Crystal record: PdNiSn4 (R-3m)

PdNiSn4 was modelled from CoNiSn4 (R-3m; itself a constructed crystal) by replacing Co by Pd.

How was it computed?
Structure relaxed by r2SCAN in a DFT program. Relaxed separately: the hybrid HSE06, PBEsol and the machine-learned potential PET-OMat-S.

Computing times, on virtual CPUs of a shared AMD EPYC server
Method | k-points | One run
r2SCAN | 10×10×10 | 80 s on 1 CPU
PBEsol | 10×10×10 | 54 s on 1 CPU
r2SCAN+rVV10 | 10×10×10 | 71 s on 1 CPU
HSE06 | 8×8×8 | 51 s on 8 CPUs
PET-OMat-S | n/a | under 1 s on 1 CPU
One run is the wall time to compute the 6-atom cell from scratch, at fixed geometry with those k-points, plus any analysis of its bands, orbitals and charges, which differs between methods.

The properties listed below are for a state with no moment on Ni. HSE06 tends to make a metal's bands too wide and its moments too large, so a GGA is often nearer to measurement. The density of states is a broadened average over interpolated bands, and can be 20% or more from the value at the Fermi level itself.

What does the calculation predict?
Property | Method and value
Formation energy (eV/atom) | r2SCAN gives −0.230, HSE06 gives −0.314, PBEsol gives −0.326, PET-OMat-S gives −0.260
Volume per atom (Å³) | r2SCAN gives 21.40, HSE06 gives 21.29, PBEsol gives 21.08, PET-OMat-S gives 22.19
Bulk modulus (GPa) | PBEsol gives 94, PET-OMat-S gives 74
Density of states at E_F (states/eV per atom) | r2SCAN gives 0.37, HSE06 gives 0.31, PBEsol gives 0.39
Shear modulus (GPa) | PBEsol gives 29, PET-OMat-S gives 9
Debye temperature from elasticity (K) | PBEsol gives 225, PET-OMat-S gives 131

It has no band gap in r2SCAN, and the states at the Fermi level are mainly Sn p and Ni d. It has none in HSE06 either.

What is known of its stability?
At 0 K, r2SCAN finds no imaginary vibration at the zone centre.

Where are the atoms?
data_PdNiSn4
_symmetry_space_group_name_H-M 'R-3m'
_symmetry_Int_Tables_number 166
_cell_length_a 4.498
_cell_length_b 4.498
_cell_length_c 21.981
_cell_angle_alpha 90
_cell_angle_beta 90
_cell_angle_gamma 120
loop_
_atom_site_label
_atom_site_fract_x
_atom_site_fract_y
_atom_site_fract_z
Pd1 0 0 0
Ni1 0 0 0.5
Sn1 0 0 0.1281
Sn2 0 0 0.3783